Relaxed structures from a DFT study of these cases:
- Mo (Im-3m)
- pseudomorphic Mo on monolayer WS2

They can include metastable forms and reference structures, such as a clean host or a free molecule. Learned potentials proposed many of the starting structures, and made any amorphous part.

Whole layers (MoS2W), relaxed in r2SCAN+rVV10:
4
Lattice="3.1701 0 0 1.5851 2.7454 0 0 0 25.1" pbc="T T F"
S 1.585 1.83 1.997
W 3.17 0.915 3.536
S 1.585 0 5.213
Mo 3.17 0.915 6.586

Whole layers (MoS2W, net moment 1.8 μB), relaxed in r2SCAN+rVV10:
4
Lattice="3.1701 0 0 1.5851 2.7454 0 0 0 25.1" pbc="T T F"
S 1.587 0.914 2.015
W 1.587 2.744 3.567
S 1.587 0.914 5.161
Mo 1.579 0.918 7.449

Whole layers (MoS2W), relaxed in r2SCAN+rVV10:
4
Lattice="3.1701 0 0 1.5851 2.7454 0 0 0 25.1" pbc="T T F"
S 1.387 0.801 2.067
W 4.557 2.631 3.626
S 1.387 0.801 5.247
Mo 4.557 2.631 6.652

Whole layers (MoS2W), relaxed in PBEsol:
4
Lattice="3.1463 0 0 1.5732 2.7248 0 0 0 24.9115" pbc="T T F"
S 1.573 0.908 1.97
W 0 0 3.536
S 1.573 0.908 5.158
Mo 0 0 6.554

Whole layers (MoS2W), relaxed in rev-vdW-DF2:
4
Lattice="3.1733 0 0 1.5866 2.7482 0 0 0 25.1254" pbc="T T F"
S 1.587 0.916 1.989
W 0 0 3.561
S 1.587 0.916 5.198
Mo 0 0 6.612

Whole layers (Mo2S2W), relaxed in r2SCAN+rVV10:
5
Lattice="3.1701 0 0 1.5851 2.7454 0 0 0 25.1" pbc="T T F"
S 1.585 0.915 1.807
W 0 0 3.367
S 1.585 0.915 4.983
Mo 3.17 0 7.073
Mo 3.17 1.83 8.689

Whole layers (Mo2S2W), relaxed in r2SCAN+rVV10:
5
Lattice="3.1701 0 0 1.5851 2.7454 0 0 0 25.1" pbc="T T F"
S 1.743 1.007 1.925
W 0.158 0.091 3.479
S 1.743 1.007 5.107
Mo 0.159 0.092 6.948
Mo 1.744 1.006 8.661

Whole layers (Mo2S2W), relaxed in r2SCAN+rVV10:
5
Lattice="3.1701 0 0 1.5851 2.7454 0 0 0 25.1" pbc="T T F"
S 1.584 0.916 1.981
W 3.169 0.001 3.542
S 1.584 0.916 5.122
Mo 1.584 0.916 7.696
Mo 3.169 1.831 9.3

Whole layers (Mo2S2W), relaxed in r2SCAN+rVV10:
5
Lattice="3.1701 0 0 1.5851 2.7454 0 0 0 25.1" pbc="T T F"
S 1.568 0.907 1.986
W 4.74 2.738 3.545
S 1.576 0.912 5.129
Mo 1.575 0.911 7.709
Mo 4.007 2.314 9.472

Whole layers (Mo2S2W), relaxed in PBEsol:
5
Lattice="3.1463 0 0 1.5732 2.7248 0 0 0 24.9115" pbc="T T F"
S 1.571 0.91 1.952
W 3.144 0.002 3.518
S 1.571 0.91 5.103
Mo 1.573 0.908 7.639
Mo 3.147 1.816 9.253

Whole layers (Mo2S2W), relaxed in rev-vdW-DF2:
5
Lattice="3.1733 0 0 1.5866 2.7482 0 0 0 25.1254" pbc="T T F"
S 1.584 0.919 1.969
W 3.17 0.003 3.543
S 1.584 0.919 5.137
Mo 1.588 0.914 7.714
Mo 3.175 1.83 9.328

Whole layers (Mo3S2W), relaxed in r2SCAN+rVV10:
6
Lattice="3.1701 0 0 1.5851 2.7454 0 0 0 25.1" pbc="T T F"
S 1.857 1.074 2.043
W 0.272 0.159 3.603
S 1.857 1.073 5.185
Mo 1.853 1.071 7.651
Mo 3.438 1.986 9.53
Mo 0.271 0.158 11.302

Whole layers (Mo3S2W), relaxed in r2SCAN+rVV10:
6
Lattice="3.1701 0 0 1.5851 2.7454 0 0 0 25.1" pbc="T T F"
S 1.195 0.691 2.08
W 4.365 2.521 3.64
S 1.195 0.691 5.223
Mo 1.195 0.691 7.695
Mo 4.365 2.522 9.551
Mo 2.78 1.607 11.324

Whole layers (Mo3S2W), relaxed in r2SCAN+rVV10:
6
Lattice="3.1701 0 0 1.5851 2.7454 0 0 0 25.1" pbc="T T F"
S 1.856 1.225 2.108
W 0.27 0.31 3.668
S 1.856 1.225 5.247
Mo 1.856 1.225 7.7
Mo 3.441 2.14 9.526
Mo 1.856 1.225 11.264

Whole layers (Mo3S2W), relaxed in r2SCAN+rVV10:
6
Lattice="3.1701 0 0 1.5851 2.7454 0 0 0 25.1" pbc="T T F"
S 1.585 0.917 1.942
W 3.17 0.002 3.501
S 1.585 0.917 5.097
Mo 3.17 0.003 6.668
Mo 3.17 1.825 8.846
Mo 1.585 0.91 10.553

Whole layers (Mo3S2W), relaxed in r2SCAN+rVV10:
6
Lattice="3.1701 0 0 1.5851 2.7454 0 0 0 25.1" pbc="T T F"
S 1.553 0.897 1.949
W 4.722 2.726 3.509
S 1.546 0.893 5.102
Mo 4.696 2.712 6.665
Mo 3.234 1.867 8.875
Mo 0.891 0.514 10.707

Whole layers (Mo3S2W), relaxed in r2SCAN+rVV10:
6
Lattice="3.1701 0 0 1.5851 2.7454 0 0 0 25.1" pbc="T T F"
S 1.585 0.915 1.944
W 0 0 3.493
S 1.585 0.915 5.118
Mo 0 0 6.654
Mo 1.585 0.915 8.804
Mo 3.17 1.831 10.527

Whole layers (Mo3S2W), relaxed in r2SCAN+rVV10:
6
Lattice="3.1701 0 0 1.5851 2.7454 0 0 0 25.1" pbc="T T F"
S 1.585 0.915 1.96
W 0 0 3.513
S 1.585 0.915 5.116
Mo 0 0 6.661
Mo 1.585 0.915 8.804
Mo 0 0 10.485

Whole layers (Mo3S2W), relaxed in r2SCAN+rVV10:
6
Lattice="3.1701 0 0 1.5851 2.7454 0 0 0 25.1" pbc="T T F"
S 1.622 0.937 1.951
W 0.038 0.022 3.503
S 1.615 0.932 5.118
Mo 0.035 0.02 6.66
Mo 1.514 0.874 8.828
Mo 3.893 2.248 10.68

Whole layers (Mo3S2W), relaxed in PBEsol:
6
Lattice="3.1463 0 0 1.5732 2.7248 0 0 0 24.9115" pbc="T T F"
S 1.602 0.925 1.915
W 0.03 0.017 3.475
S 1.595 0.921 5.089
Mo 0.028 0.016 6.619
Mo 1.514 0.874 8.781
Mo 3.883 2.242 10.632

Whole layers (Mo3S2W), relaxed in rev-vdW-DF2:
6
Lattice="3.1733 0 0 1.5866 2.7482 0 0 0 25.1254" pbc="T T F"
S 1.618 0.934 1.934
W 0.033 0.019 3.5
S 1.611 0.93 5.128
Mo 0.031 0.018 6.685
Mo 1.523 0.879 8.851
Mo 3.911 2.258 10.711
